Relaxed crystal structures

TlSb2 (Imma), relaxed in r2SCAN:
{"group": "Imma", "cell": {"a": 6, "b": 6.61, "c": 9.612}, "sites": [["Tl", "4e", 0, 0.25, 0.0275], ["Sb", "8h", 0, 0.0345, 0.6488]]}

NaAl2 (Imma), relaxed in r2SCAN:
{"group": "Imma", "cell": {"a": 4.486, "b": 7.416, "c": 8.006}, "sites": [["Na", "4e", 0, 0.25, 0.0632], ["Al", "8h", 0, 0.0648, 0.6595]]}

LiGa2 (Imma), relaxed in r2SCAN:
{"group": "Imma", "cell": {"a": 4.257, "b": 6.442, "c": 7.503}, "sites": [["Li", "4e", 0, 0.25, 0.0371], ["Ga", "8h", 0, 0.0356, 0.6639]]}

LaCd2 (Imma), relaxed in r2SCAN:
{"group": "Imma", "cell": {"a": 5.021, "b": 7.745, "c": 8.461}, "sites": [["La", "4e", 0, 0.25, 0.0261], ["Cd", "8h", 0, 0.0454, 0.6658]]}

LaCd2 (P6/mmm), relaxed in PBEsol:
{"group": "P6/mmm", "cell": {"a": 5.054, "c": 3.435}, "sites": [["La", "1a", 0, 0, 0], ["Cd", "2d", "1/3", "2/3", 0.5]]}

NaGa2 (Imma), relaxed in PBEsol:
{"group": "Imma", "cell": {"a": 4.354, "b": 7.197, "c": 7.735}, "sites": [["Na", "4e", 0, 0.25, 0.0632], ["Ga", "8h", 0, 0.0637, 0.6599]]}
